Relaxed surfaces of Sc4Bi3Te (Cmmm)

Miller indices refer to the conventional cell with roughly a = 8.5 Å, b = 12.0 Å, c = 4.2 Å. A slab's termination, or an adsorbate's site, needn't be the most stable one. Unless it was free, the lattice is the bulk crystal's, which may come from another functional.

A (201) slab with Sc4Te6 beyond the crystal's formula (Bi18Sc28Te12), relaxed in r2SCAN+rVV10:
58
Lattice="11.9052 0 0 0 11.9041 0 0 0 32.7562" pbc="T T F"
Te 0.4 7.999 10.235
Te 11.833 1.274 10.415
Te 5.707 7.576 10.406
Sc 3.132 8.249 10.935
Sc 0.92 10.71 10.967
Sc 0.012 7.525 13.124
Bi 8.966 7.479 13.098
Bi 3.006 1.434 13.225
Sc 11.865 1.522 13.183
Bi 5.954 4.421 13.197
Te 0.023 4.523 13.207
Sc 5.984 7.421 13.17
Bi 8.867 1.501 13.263
Sc 8.902 4.482 13.437
Sc 3.024 4.357 13.505
Sc 3.029 10.414 13.518
Sc 8.888 10.442 13.54
Te 5.964 10.462 13.461
Sc 5.947 1.519 13.561
Bi 2.979 7.356 13.627
Bi 11.86 10.441 13.635
Sc 11.892 4.444 16.188
Sc 8.917 7.444 16.164
Sc 5.958 4.521 16.286
Bi 8.934 4.484 16.306
Bi 0 1.489 16.378
Sc 2.933 1.464 16.382
Te 5.953 1.489 16.378
Sc 8.972 1.514 16.374
Bi 2.978 4.443 16.359
Te 0 7.441 16.378
Bi 5.953 7.441 16.378
Bi 8.927 10.439 16.397
Bi 2.972 10.398 16.45
Sc 5.947 10.361 16.47
Sc 2.988 7.438 16.592
Sc 0.013 10.438 16.568
Bi 0.045 4.441 19.121
Bi 8.927 7.526 19.129
Sc 5.958 1.459 19.195
Sc 3.017 4.44 19.217
Sc 8.876 4.468 19.238
Te 5.941 4.42 19.295
Sc 3.003 10.4 19.32
Sc 8.881 10.525 19.251
Bi 3.039 1.477 19.493
Bi 8.899 1.544 19.531
Te 11.883 10.359 19.55
Sc 0.04 1.456 19.574
Sc 11.893 7.357 19.632
Sc 5.921 7.461 19.586
Bi 5.951 10.461 19.559
Bi 2.94 7.403 19.659
Sc 10.986 4.172 21.789
Sc 8.773 6.633 21.821
Te 0.072 1.704 22.342
Te 6.199 7.306 22.35
Te 11.505 6.883 22.522

A (201) slab with Te2 beyond the crystal's formula (Bi12Sc16Te6), relaxed in r2SCAN+rVV10:
34
Lattice="8.4179 0 0 -0.0007 8.4179 0 0 0 29.7802" pbc="T T F"
Te 1.613 7.345 8.22
Bi 3.167 3.178 10.163
Bi 7.572 3.175 10.173
Sc 1.143 0.89 10.377
Sc 1.139 5.438 10.431
Bi 3.586 7.379 10.358
Te 7.238 7.363 10.56
Sc 5.401 1.295 10.654
Sc 5.393 5.038 10.709
Sc 3.155 3.159 13.245
Bi 1.062 1.068 13.341
Sc 7.38 3.147 13.34
Bi 1.048 5.249 13.405
Sc 3.099 7.36 13.351
Bi 5.249 1.049 13.495
Te 5.262 5.26 13.547
Sc 7.394 7.385 13.451
Te 3.154 3.156 16.233
Sc 1.022 1.032 16.329
Bi 3.167 7.368 16.286
Sc 5.318 1.057 16.429
Bi 7.368 3.168 16.375
Sc 1.036 5.27 16.44
Bi 7.354 7.349 16.439
Sc 5.261 5.258 16.535
Sc 3.023 3.378 19.071
Sc 3.015 7.122 19.126
Te 1.178 1.054 19.221
Sc 7.278 2.979 19.349
Bi 4.83 1.038 19.422
Sc 7.273 7.527 19.404
Bi 0.844 5.242 19.608
Bi 5.249 5.238 19.617
Te 6.803 1.072 21.56
